Relaxed surfaces of KAgF2 (P63/mmc)

Miller indices refer to the conventional cell with roughly a = 3.6 Å, c = 11.9 Å. A slab's termination, or an adsorbate's site, needn't be the most stable one. Unless it was free, the lattice is the bulk crystal's, which may come from another functional.

A (11-24) slab (14 Ag, 28 F and 14 K atoms), relaxed in r2SCAN with the first 20 atoms held:
56
Lattice="6.0983 0 0 0 14.1072 0 0 0 26.3033" pbc="T T F"
K 3.049 2.66 11.626
Ag 4.066 6.187 11.626
K 3.049 9.714 11.626
Ag 2.033 13.24 11.626
F 4.066 0.401 12.356
F 5.082 4.041 12.422
F 2.033 7.454 12.356
F 1.016 11.094 12.422
K 0 1.781 13.152
Ag 1.016 5.308 13.152
K 0 8.835 13.152
Ag 5.082 12.362 13.152
F 2.033 3.162 13.947
F 5.082 6.575 13.882
F 4.066 10.215 13.947
F 1.016 13.629 13.882
K 3.049 0.902 14.677
Ag 4.066 4.429 14.677
K 3.049 7.956 14.677
Ag 2.033 11.483 14.677
F 1.099 2.401 7.88
F 4.999 9.455 7.88
K 3.086 3.867 8.092
K 3.012 10.921 8.092
Ag 1.225 0.453 8.656
Ag 4.874 7.506 8.656
F 4.727 5.473 9.23
F 1.372 12.526 9.23
F 4.089 1.909 9.348
F 2.01 8.962 9.348
Ag 1.825 6.926 9.906
Ag 4.273 13.98 9.906
K 6.07 3.408 9.956
K 0.029 10.461 9.956
F 2.008 4.86 10.512
F 4.09 11.914 10.512
F 1.078 1.205 10.983
F 5.02 8.259 10.983
F 5.02 2.357 15.32
F 1.078 9.411 15.32
F 2.008 5.756 15.791
F 4.09 12.809 15.791
K 0.029 0.155 16.348
K 6.07 7.208 16.348
Ag 1.825 3.69 16.398
Ag 4.273 10.743 16.398
F 2.01 1.654 16.955
F 4.089 8.707 16.955
F 4.727 5.143 17.073
F 1.372 12.197 17.073
Ag 4.874 3.11 17.647
Ag 1.225 10.163 17.647
K 3.086 6.749 18.211
K 3.012 13.803 18.211
F 4.999 1.161 18.423
F 1.099 8.215 18.423
